Relaxed crystal structures

YOBr (P4/nmm), relaxed in PBE:
{"group": "P4/nmm", "origin": 2, "cell": {"a": 3.85, "c": 9.439}, "sites": [["Y", "2c", 0.25, 0.25, 0.1198], ["O", "2a", 0.75, 0.25, 0], ["Br", "2c", 0.25, 0.25, 0.7015]]}

AlOBr (Pmmn), relaxed in PBE:
{"group": "Pmmn", "origin": 2, "cell": {"a": 3.654, "b": 3.312, "c": 9.458}, "sites": [["Al", "2b", 0.25, 0.75, 0.0871], ["O", "2a", 0.25, 0.25, -0.0369], ["Br", "2a", 0.25, 0.25, 0.2825]]}

PrOBr (P4/nmm), relaxed in PBE:
{"group": "P4/nmm", "origin": 2, "cell": {"a": 4.047, "c": 9.061}, "sites": [["Pr", "2c", 0.25, 0.25, 0.1352], ["O", "2a", 0.75, 0.25, 0], ["Br", "2c", 0.25, 0.25, 0.6819]]}

PrB2O4Br (P-1), relaxed in PBE:
{"group": "P-1", "cell": {"a": 4.261, "b": 6.641, "c": 8.55, "alpha": 98.26, "beta": 90.39, "gamma": 72.43}, "sites": [["Pr", "2i", 0.295, 0.9636, 0.2129], ["Br", "2i", 0.6479, 0.2088, 0.4547], ["B", "2i", 0.0656, 0.5604, 0.1867], ["B", "2i", 0.6676, 0.3476, 0.143], ["O", "2i", 0.8711, 0.7619, 0.202], ["O", "2i", 0.4039, 0.5344, 0.1726], ["O", "2i", 0.6593, 0.1522, 0.077], ["O", "2i", -0.0199, 0.3717, 0.1738]]}

Y4O4BrCl3 (P4mm), relaxed in PBE:
{"group": "P4mm", "cell": {"a": 5.389, "c": 8.701}, "sites": [["Y", "2c", 0.5, 0, 0.151], ["Y", "1a", 0, 0, 0.8865], ["Y", "1b", 0.5, 0.5, 0.8879], ["O", "4d", 0.2495, 0.2495, 0.0193], ["Br", "1a", 0, 0, 0.3467], ["Cl", "1b", 0.5, 0.5, 0.3223], ["Cl", "2c", 0.5, 0, 0.7153]]}

SmOBr (P4/nmm), relaxed in PBE:
{"group": "P4/nmm", "origin": 2, "cell": {"a": 3.944, "c": 9.319}, "sites": [["Sm", "2c", 0.25, 0.25, 0.127], ["O", "2a", 0.75, 0.25, 0], ["Br", "2c", 0.25, 0.25, 0.6938]]}

Sm4O4BrCl3 (P4mm), relaxed in PBE:
{"group": "P4mm", "cell": {"a": 5.66, "c": 7.065}, "sites": [["Sm", "2c", 0.5, 0, 0.142], ["Sm", "1a", 0, 0, 0.813], ["Sm", "1b", 0.5, 0.5, 0.8112], ["O", "4d", 0.2503, 0.2503, -0.0218], ["Br", "1a", 0, 0, 0.3549], ["Cl", "1b", 0.5, 0.5, 0.3458], ["Cl", "2c", 0.5, 0, 0.6182]]}

Tb4O4BrCl3 (P4mm), relaxed in PBE:
{"group": "P4mm", "cell": {"a": 5.416, "c": 8.627}, "sites": [["Tb", "2c", 0.5, 0, 0.16], ["Tb", "1a", 0, 0, 0.8889], ["Tb", "1b", 0.5, 0.5, 0.8903], ["O", "4d", 0.2495, 0.2495, 0.0251], ["Br", "1a", 0, 0, 0.3563], ["Cl", "1b", 0.5, 0.5, 0.3315], ["Cl", "2c", 0.5, 0, 0.7178]]}

AlOBr (Pca21), relaxed in PBE:
{"group": "Pca2_1", "cell": {"a": 5.668, "b": 9.571, "c": 5.041}, "sites": [["Al", "4a", 0.4074, 0.0818, 0.2815], ["O", "4a", 0.3703, 0.03, 0.6251], ["Br", "4a", 0.5007, 0.305, 0.1942]]}

LuOBr (P4/nmm), relaxed in PBE:
{"group": "P4/nmm", "origin": 2, "cell": {"a": 3.781, "c": 9.512}, "sites": [["Lu", "2c", 0.25, 0.25, 0.1171], ["O", "2a", 0.75, 0.25, 0], ["Br", "2c", 0.25, 0.25, 0.7058]]}

Nd4O4BrCl3 (P4mm), relaxed in PBE:
{"group": "P4mm", "cell": {"a": 5.765, "c": 7.039}, "sites": [["Nd", "2c", 0.5, 0, 0.167], ["Nd", "1a", 0, 0, 0.8321], ["Nd", "1b", 0.5, 0.5, 0.8287], ["O", "4d", 0.2505, 0.2505, -0.0005], ["Br", "1a", 0, 0, 0.3764], ["Cl", "1b", 0.5, 0.5, 0.3702], ["Cl", "2c", 0.5, 0, 0.6355]]}

Y2O2BrCl (Pmma), relaxed in PBE:
{"group": "Pmma", "cell": {"a": 5.406, "b": 5.404, "c": 9.113}, "sites": [["Y", "2e", 0.25, 0, 0.874], ["Y", "2f", 0.25, 0.5, 0.1247], ["O", "4g", 0, 0.249, 0], ["Br", "2e", 0.25, 0, 0.3123], ["Cl", "2f", 0.25, 0.5, 0.7114]]}
